Relaxed surfaces of RbTi3Bi5 (P6/mmm)

Miller indices refer to the conventional cell with roughly a = 5.8 Å, c = 9.2 Å. A slab's termination, or an adsorbate's site, needn't be the most stable one. Unless it was free, the lattice is the bulk crystal's, which may come from another functional.

A (0001) slab (20 Bi, 4 Rb and 12 Ti atoms), relaxed in r2SCAN+rVV10:
36
Lattice="5.7649 0 0 0 9.9852 0 0 0 34.3617" pbc="T T F"
Rb 0 0 8.544
Bi 2.882 1.714 10.112
Bi 0 3.371 10.087
Bi 0 6.614 10.087
Bi 2.882 8.271 10.112
Ti 2.882 0 12.531
Ti 1.441 2.497 12.535
Ti 4.324 2.497 12.535
Ti 0 4.993 12.537
Bi 2.882 4.993 12.537
Ti 1.441 7.489 12.535
Ti 4.324 7.489 12.535
Bi 0 0 12.564
Bi 2.882 1.668 14.976
Bi 0 3.33 14.978
Bi 0 6.655 14.978
Bi 2.882 8.318 14.976
Rb 0 0 17.167
Rb 2.882 4.993 17.195
Bi 2.882 1.662 19.384
Bi 0 3.325 19.386
Bi 0 6.66 19.386
Bi 2.882 8.323 19.384
Bi 0 0 21.825
Ti 2.882 0 21.824
Ti 1.441 2.496 21.827
Ti 4.324 2.496 21.827
Ti 0 4.993 21.831
Bi 2.882 4.993 21.798
Ti 1.441 7.489 21.827
Ti 4.324 7.489 21.827
Bi 2.882 1.621 24.275
Bi 0 3.279 24.25
Bi 0 6.706 24.25
Bi 2.882 8.364 24.275
Rb 2.882 4.993 25.818

A (0001) slab (10 Bi, 2 Rb and 6 Ti atoms), relaxed in r2SCAN+rVV10 with the first 9 atoms held:
18
Lattice="5.7649 0 0 -2.8825 4.9926 0 0 0 32.1849" pbc="T T F"
Bi 0 0 12.565
Ti 2.882 0 12.565
Ti -1.441 2.496 12.565
Ti 1.441 2.496 12.565
Bi 2.882 1.664 15.004
Bi 0 3.328 15.004
Rb 0 0 17.181
Bi 2.882 1.664 19.358
Bi 0 3.328 19.358
Rb 0 0 8.675
Bi 2.882 1.664 10.158
Bi 0 3.328 10.158
Bi 0 0 21.844
Ti 2.882 0 21.792
Ti -1.441 2.496 21.792
Ti 1.441 2.496 21.792
Bi 2.882 1.664 24.257
Bi 0 3.328 24.257
